Relaxed surfaces of Mg2Ni3Pt (Cmcm)

Miller indices refer to the conventional cell with roughly a = 4.8 Å, b = 8.9 Å, c = 7.8 Å. A slab's termination, or an adsorbate's site, needn't be the most stable one. Unless it was free, the lattice is the bulk crystal's, which may come from another functional.

A (010) slab (12 Mg, 18 Ni and 6 Pt atoms, net moment 9.4 μB), relaxed in r2SCAN:
36
Lattice="4.7859 0 0 0 7.8384 0 0 0 26.3741" pbc="T T F"
Pt 0 5.879 7.215
Mg 2.393 4.354 7.357
Mg 2.393 7.403 7.357
Ni 1.254 1.96 8.157
Ni 3.532 1.96 8.157
Ni 0 0.008 8.747
Ni 0 3.912 8.747
Ni 1.213 5.879 9.429
Ni 3.573 5.879 9.429
Mg 2.393 0.49 10.236
Mg 2.393 3.429 10.236
Pt 0 1.96 10.349
Pt 2.393 5.879 11.596
Mg 0 4.419 11.724
Mg 0 7.339 11.724
Ni 1.178 1.96 12.515
Ni 3.608 1.96 12.515
Ni 2.393 0 13.187
Ni 2.393 3.919 13.187
Ni 1.178 5.879 13.86
Ni 3.608 5.879 13.86
Mg 0 0.5 14.65
Mg 0 3.419 14.65
Pt 2.393 1.96 14.778
Pt 0 5.879 16.025
Mg 2.393 4.409 16.138
Mg 2.393 7.348 16.138
Ni 1.213 1.96 16.945
Ni 3.573 1.96 16.945
Ni 0 3.927 17.627
Ni 0 7.831 17.627
Ni 1.254 5.879 18.218
Ni 3.532 5.879 18.218
Mg 2.393 0.435 19.017
Mg 2.393 3.484 19.017
Pt 0 1.96 19.159

A (110) slab (12 Mg, 18 Ni and 6 Pt atoms, net moment 9.9 μB), relaxed in r2SCAN:
36
Lattice="5.0431 0 0 0 7.8384 0 0 0 25.5685" pbc="T T F"
Mg 0.276 4.369 7.241
Ni 2.726 5.879 7.194
Mg 0.276 7.388 7.241
Pt 1.349 1.96 7.921
Ni 3.959 1.96 7.92
Ni 2.783 3.933 8.533
Ni 2.783 7.824 8.533
Ni 1.595 5.879 9.296
Pt 4.179 5.879 9.307
Mg 0.36 0.502 10.011
Ni 2.828 1.96 9.972
Mg 0.36 3.417 10.011
Mg 2.931 4.415 11.364
Ni 0.485 5.879 11.383
Mg 2.931 7.342 11.364
Ni 1.682 1.96 12.049
Pt 4.148 1.96 12.05
Ni 0.501 0 12.784
Ni 0.501 3.919 12.784
Pt 1.898 5.879 13.519
Ni 4.364 5.879 13.519
Mg 3.115 0.496 14.205
Ni 0.518 1.96 14.186
Mg 3.115 3.423 14.205
Mg 0.643 4.422 15.558
Ni 3.218 5.879 15.596
Mg 0.643 7.336 15.558
Pt 1.867 1.96 16.261
Ni 4.451 1.96 16.272
Ni 3.263 0.014 17.036
Ni 3.263 3.905 17.036
Ni 2.087 5.879 17.648
Pt 4.697 5.879 17.648
Mg 0.727 0.45 18.327
Mg 0.727 3.469 18.327
Ni 3.32 1.96 18.375

A (011) slab (16 Mg, 24 Ni and 8 Pt atoms, net moment 13.1 μB), relaxed in r2SCAN:
48
Lattice="4.7859 0 0 0 11.8435 0 0 0 25.8125" pbc="T T F"
Mg 0 0.048 7.38
Ni 1.213 2.494 7.652
Ni 3.573 2.494 7.652
Mg 2.393 5.223 7.896
Pt 0 9.119 8.199
Ni 0 6.73 8.544
Ni 2.393 0.764 8.57
Pt 0 4.236 8.871
Mg 2.393 8.227 9.003
Ni 1.174 10.779 9.558
Ni 3.612 10.779 9.558
Mg 0 1.566 9.917
Mg 2.393 3.321 10.105
Ni 1.218 5.896 10.394
Ni 3.568 5.896 10.394
Mg 0 8.542 10.831
Pt 2.393 0.61 11.061
Ni 0 4.077 11.408
Ni 2.393 9.97 11.455
Pt 2.393 7.493 11.862
Mg 0 11.387 12.034
Ni 1.214 2.277 12.445
Ni 3.572 2.277 12.445
Mg 2.393 4.84 12.766
Mg 0 6.611 13.046
Ni 1.179 9.175 13.368
Ni 3.607 9.175 13.368
Mg 2.393 0.064 13.778
Pt 0 3.959 13.951
Ni 0 1.482 14.357
Ni 2.393 7.375 14.404
Pt 0 10.842 14.752
Mg 2.393 2.91 14.982
Ni 1.175 5.556 15.418
Ni 3.611 5.556 15.418
Mg 0 8.13 15.708
Mg 2.393 9.886 15.895
Ni 1.219 0.673 16.255
Ni 3.567 0.673 16.255
Mg 0 3.224 16.81
Pt 2.393 7.216 16.942
Ni 0 10.688 17.242
Ni 2.393 4.722 17.268
Pt 2.393 2.333 17.614
Mg 0 6.229 17.916
Ni 1.18 8.957 18.16
Ni 3.606 8.957 18.16
Mg 2.393 11.404 18.432

A (112) slab (16 Mg, 24 Ni and 8 Pt atoms, net moment 12.9 μB), relaxed in r2SCAN:
48
Lattice="5.0431 0 0 -0.5014 11.5079 0 0 0 25.5736" pbc="T T F"
Mg 0.211 2.852 7.334
Ni 1.632 0.412 7.685
Pt 4.155 0.409 7.701
Mg 2.563 9.404 7.919
Ni 0.035 5.741 8.174
Ni 2.766 2.233 8.549
Ni -0.028 7.957 8.529
Ni 0.004 10.333 8.946
Mg 2.632 6.545 8.985
Pt 1.37 4.128 9.414
Ni 3.935 4.142 9.407
Mg 0.368 1.505 9.859
Mg 2.429 11.368 10.061
Pt 1.407 8.788 10.413
Ni 3.871 8.79 10.41
Mg 0.159 6.299 10.754
Ni 2.801 2.584 10.896
Ni 2.769 4.935 11.345
Ni 0.008 10.666 11.35
Ni 2.746 7.278 11.829
Mg 0.344 3.558 11.942
Ni 1.683 1.038 12.291
Pt 4.152 1.045 12.283
Mg 2.62 9.965 12.677
Mg 0.153 8.307 12.896
Ni 1.591 5.726 13.282
Pt 4.165 5.719 13.291
Mg 2.929 3.206 13.632
Ni 0.026 10.994 13.745
Ni 0.505 1.828 14.229
Ni 2.765 7.605 14.224
Ni 0.472 4.18 14.678
Mg 3.115 0.464 14.819
Pt 1.365 9.484 15.16
Ni 3.944 9.481 15.163
Mg 0.343 6.904 15.512
Mg 2.906 5.258 15.715
Pt 1.904 2.636 16.159
Ni 4.381 2.621 16.166
Mg 0.641 0.219 16.589
Ni 2.768 7.938 16.627
Ni 0.508 4.531 17.024
Ni 2.8 10.315 17.044
Ni 3.239 1.023 17.4
Mg 0.209 8.868 17.655
Ni 1.642 6.351 17.888
Pt 4.162 6.355 17.872
Mg 3.062 3.911 18.24

A (101) slab (24 Mg, 36 Ni and 12 Pt atoms, net moment 19.6 μB), relaxed in r2SCAN:
72
Lattice="8.8785 0 0 0 9.184 0 0 0 26.5741" pbc="T T F"
Pt 7.305 4.183 7.368
Mg 2.885 2.971 7.982
Mg 1.526 7.533 7.993
Ni 5.168 4.823 8.248
Ni 3.843 0.157 8.313
Ni 8.109 0.162 8.255
Ni 8.825 2.492 8.272
Ni 0.637 4.739 8.295
Ni 4.502 7.169 8.325
Mg 5.974 2.07 8.382
Mg 7.309 6.68 8.374
Pt 1.578 0.801 9.126
Pt 2.863 5.426 9.133
Mg 7.395 4.173 10.002
Mg 5.931 8.77 9.974
Ni 3.748 1.454 10.189
Ni 4.428 3.732 10.207
Ni 0.69 6.029 10.206
Ni 8.874 8.3 10.194
Ni 8.2 1.435 10.252
Ni 5.115 6.048 10.272
Mg 1.45 3.324 10.484
Mg 3.003 7.922 10.494
Pt 6.017 2.068 11.25
Pt 7.301 6.655 11.266
Mg 1.474 0.812 11.981
Mg 2.964 5.408 11.984
Ni 4.425 0.398 12.258
Ni 3.748 2.697 12.282
Ni 8.197 2.675 12.251
Ni 0.015 4.98 12.255
Ni 0.689 7.287 12.283
Ni 5.127 7.283 12.267
Mg 5.883 4.57 12.527
Mg 7.427 9.159 12.53
Pt 1.586 3.312 13.286
Pt 2.854 7.91 13.288
Mg 5.891 2.063 14.044
Mg 7.435 6.653 14.047
Ni 0.014 1.641 14.316
Ni 3.75 3.936 14.291
Ni 8.191 3.94 14.307
Ni 4.425 6.243 14.319
Ni 0.691 8.526 14.292
Ni 5.121 8.548 14.324
Mg 2.965 1.227 14.593
Mg 1.476 5.815 14.59
Pt 6.017 4.568 15.308
Pt 7.3 9.155 15.324
Mg 1.436 3.301 16.08
Mg 2.99 7.899 16.09
Ni 5.117 0.604 16.322
Ni 8.203 5.175 16.302
Ni 0.691 0.584 16.385
Ni 4.443 2.923 16.38
Ni 3.749 5.194 16.368
Ni 0.011 7.49 16.367
Mg 7.387 2.453 16.6
Mg 5.923 7.05 16.572
Pt 2.861 1.238 17.448
Pt 1.576 5.796 17.441
Ni 8.815 4.054 18.249
Mg 6.009 4.543 18.2
Mg 7.344 9.153 18.192
Ni 0.596 1.882 18.261
Ni 5.208 1.877 18.32
Ni 8.15 6.4 18.327
Ni 3.802 6.484 18.279
Ni 4.492 8.731 18.302
Mg 2.914 3.689 18.581
Mg 1.554 8.252 18.592
Pt 6.013 7.04 19.206

A (111) slab (12 Mg, 18 Ni and 6 Pt atoms, net moment 9.8 μB), relaxed in r2SCAN with the first 14 atoms held:
36
Lattice="5.0431 0 0 2.2709 8.8988 0 0 0 25.372" pbc="T T F"
Mg 3.12 2.682 10.79
Ni 5.522 8.753 10.871
Ni 5.544 6.368 11.169
Mg 0.655 1.155 11.548
Ni 5.567 3.983 11.467
Mg 3.12 5.265 12.179
Ni 4.369 7.741 12.754
Pt 6.942 7.737 12.76
Ni 3.274 0.921 13.024
Pt 1.876 3.004 13.288
Ni 4.449 3.001 13.295
Mg 5.698 5.476 13.87
Mg 0.849 0.688 14.501
Ni 3.251 6.758 14.582
Ni 0.481 1.773 7.234
Ni 2.771 8.33 7.672
Mg 3.032 3.078 7.902
Ni 2.793 6.102 7.902
Mg 5.385 7.25 8.369
Pt 1.899 0.867 9.088
Ni 4.364 0.874 9.071
Ni 5.542 2.935 9.293
Ni 1.658 5.001 9.564
Pt 4.141 4.994 9.581
Mg 2.932 7.472 10.184
Ni 3.267 4.382 14.882
Ni 3.274 2.005 15.187
Mg 5.689 8.099 15.204
Mg 5.877 3.284 15.861
Ni 2.085 5.767 16.43
Pt 4.698 5.747 16.461
Ni 3.275 7.851 16.711
Ni 2.162 0.976 16.937
Pt 4.678 1.015 16.952
Mg 3.42 3.529 17.429
Mg 5.814 7.684 17.992

A (100) slab (20 Mg, 30 Ni and 10 Pt atoms, net moment 16.5 μB), relaxed in r2SCAN:
60
Lattice="7.8384 0 0 0 8.8785 0 0 0 26.3205" pbc="T T F"
Ni 5.879 0.716 7.298
Ni 1.96 8.163 7.298
Ni 0 0 8.433
Ni 3.919 0 8.433
Mg 4.38 2.84 8.394
Mg 7.378 2.84 8.394
Mg 0.461 6.038 8.394
Mg 3.458 6.038 8.394
Pt 1.96 1.58 8.509
Pt 5.879 7.299 8.509
Ni 1.96 3.804 9.469
Ni 5.879 5.075 9.469
Ni 5.879 0.699 9.627
Ni 1.96 8.179 9.627
Ni 0 4.439 10.712
Ni 3.919 4.439 10.712
Mg 0.498 1.457 10.803
Mg 3.421 1.457 10.803
Pt 5.879 2.866 10.78
Pt 1.96 6.013 10.78
Mg 4.417 7.421 10.803
Mg 7.341 7.421 10.803
Ni 5.879 0.696 11.965
Ni 1.96 3.75 11.962
Ni 5.879 5.128 11.962
Ni 1.96 8.182 11.965
Ni 0 0 13.16
Ni 3.919 0 13.16
Pt 1.96 1.591 13.16
Mg 4.417 2.994 13.16
Mg 7.34 2.994 13.16
Mg 0.498 5.884 13.16
Mg 3.421 5.884 13.16
Pt 5.879 7.288 13.16
Ni 5.879 0.696 14.356
Ni 1.96 3.75 14.358
Ni 5.879 5.128 14.358
Ni 1.96 8.182 14.356
Mg 0.498 1.457 15.517
Mg 3.421 1.457 15.517
Pt 5.879 2.866 15.54
Pt 1.96 6.013 15.54
Mg 4.417 7.421 15.517
Mg 7.341 7.421 15.517
Ni 0 4.439 15.608
Ni 3.919 4.439 15.608
Ni 5.879 0.699 16.694
Ni 1.96 8.179 16.694
Ni 1.96 3.804 16.852
Ni 5.879 5.075 16.852
Pt 1.96 1.58 17.811
Pt 5.879 7.299 17.811
Ni 0 0 17.887
Ni 3.919 0 17.887
Mg 4.38 2.84 17.927
Mg 7.378 2.84 17.927
Mg 0.461 6.038 17.927
Mg 3.458 6.038 17.927
Ni 5.879 0.716 19.023
Ni 1.96 8.163 19.023

A (130) slab (20 Mg, 30 Ni and 10 Pt atoms, net moment 16.6 μB), relaxed in r2SCAN:
60
Lattice="7.8384 0 0 0 8.4405 0 0 0 26.823" pbc="T T F"
Ni 5.879 7.147 7.305
Pt 5.879 3.039 7.377
Mg 4.374 5.019 8.33
Mg 7.383 5.019 8.33
Ni 5.879 0.767 8.513
Mg 0.416 2.104 8.453
Mg 3.503 2.104 8.453
Ni 1.96 6.482 8.482
Ni 0.01 7.779 8.527
Ni 3.909 7.779 8.527
Pt 1.96 4.264 9.449
Ni 1.96 0.11 9.544
Ni 5.879 2.746 9.759
Pt 5.879 6.968 9.771
Ni 1.96 2.086 10.782
Mg 4.422 0.642 10.933
Mg 7.336 0.642 10.933
Ni 0.006 3.464 10.892
Ni 3.913 3.464 10.892
Mg 0.501 6.245 10.908
Mg 3.418 6.245 10.908
Ni 5.879 4.841 10.998
Pt 1.96 8.391 12.043
Ni 1.96 4.152 12.074
Ni 5.879 6.864 12.221
Pt 5.879 2.629 12.285
Ni 1.96 6.16 13.321
Mg 0.498 1.912 13.423
Mg 3.421 1.912 13.423
Mg 4.417 4.731 13.4
Mg 7.341 4.731 13.4
Ni 0 7.542 13.412
Ni 3.919 7.542 13.412
Ni 5.879 0.483 13.502
Pt 1.96 4.014 14.538
Ni 1.96 8.219 14.602
Ni 5.879 2.491 14.749
Pt 5.879 6.692 14.78
Ni 1.96 1.802 15.825
Mg 4.421 0.398 15.915
Mg 7.337 0.398 15.915
Ni 3.925 3.179 15.931
Ni 7.832 3.179 15.931
Mg 0.503 6.001 15.89
Mg 3.417 6.001 15.89
Ni 5.879 4.557 16.041
Ni 1.96 3.897 17.064
Pt 1.96 8.115 17.052
Ni 5.879 6.533 17.279
Pt 5.879 2.379 17.374
Ni 5.879 0.161 18.341
Ni 1.96 5.876 18.31
Ni 3.93 7.305 18.296
Ni 7.828 7.305 18.296
Mg 4.335 4.539 18.37
Mg 7.422 4.539 18.37
Mg 0.455 1.624 18.493
Mg 3.464 1.624 18.493
Pt 1.96 3.604 19.446
Ni 1.96 7.937 19.518

A (023) slab (20 Mg, 30 Ni and 10 Pt atoms, net moment 16.5 μB), relaxed in r2SCAN with the first 20 atoms held:
60
Lattice="4.7859 0 0 2.3929 15.4532 0 0 0 25.3362" pbc="T T F"
Mg 4.786 2.85 10.58
Ni 1.179 0.258 10.755
Ni 3.607 0.258 10.755
Mg 4.786 12.99 10.855
Pt 2.393 9.115 11.421
Ni 4.786 5.664 11.663
Pt 2.393 2.212 11.906
Mg 2.393 13.791 12.472
Ni 3.607 11.07 12.571
Ni 5.964 11.07 12.571
Mg 4.786 8.477 12.747
Mg 2.393 6.676 12.832
Ni 4.786 15.303 12.789
Ni 1.214 4.083 13.007
Ni 3.572 4.083 13.007
Mg 4.786 1.362 13.107
Pt 4.786 12.941 13.673
Ni 2.393 9.489 13.915
Pt 4.786 6.038 14.158
Mg 2.393 2.163 14.723
Ni 2.393 13.648 7.291
Pt 4.786 9.981 7.562
Mg 2.393 6.123 7.99
Mg 4.786 0.952 8.226
Ni 1.217 3.406 8.234
Ni 3.569 3.406 8.234
Mg 4.786 14.496 8.299
Ni 4.786 7.723 8.365
Mg 2.393 9.291 8.512
Ni 3.604 11.919 8.517
Ni 5.967 11.919 8.517
Pt 4.786 5.327 9.134
Ni 2.393 1.78 9.37
Pt 2.393 13.845 9.674
Mg 4.786 9.976 10.204
Ni 1.222 7.244 10.324
Ni 3.564 7.244 10.324
Mg 2.393 4.662 10.509
Ni 2.393 11.471 10.541
Ni 3.573 14.908 14.814
Ni 5.998 14.908 14.814
Mg 2.393 12.229 14.934
Ni 4.786 3.648 15.016
Mg 4.786 10.472 15.068
Ni 3.614 7.903 15.253
Ni 5.957 7.903 15.253
Mg 2.393 5.169 15.364
Pt 4.786 1.292 16.007
Ni 4.786 13.365 16.2
Pt 2.393 9.811 16.443
Ni 1.21 3.259 16.99
Ni 3.575 3.259 16.99
Mg 2.393 0.626 17.088
Mg 4.786 5.866 17.063
Ni 2.393 7.425 17.216
Mg 2.393 14.112 17.18
Ni 3.611 11.728 17.33
Ni 5.961 11.728 17.33
Mg 4.786 9.013 17.591
Pt 2.393 5.161 18.011
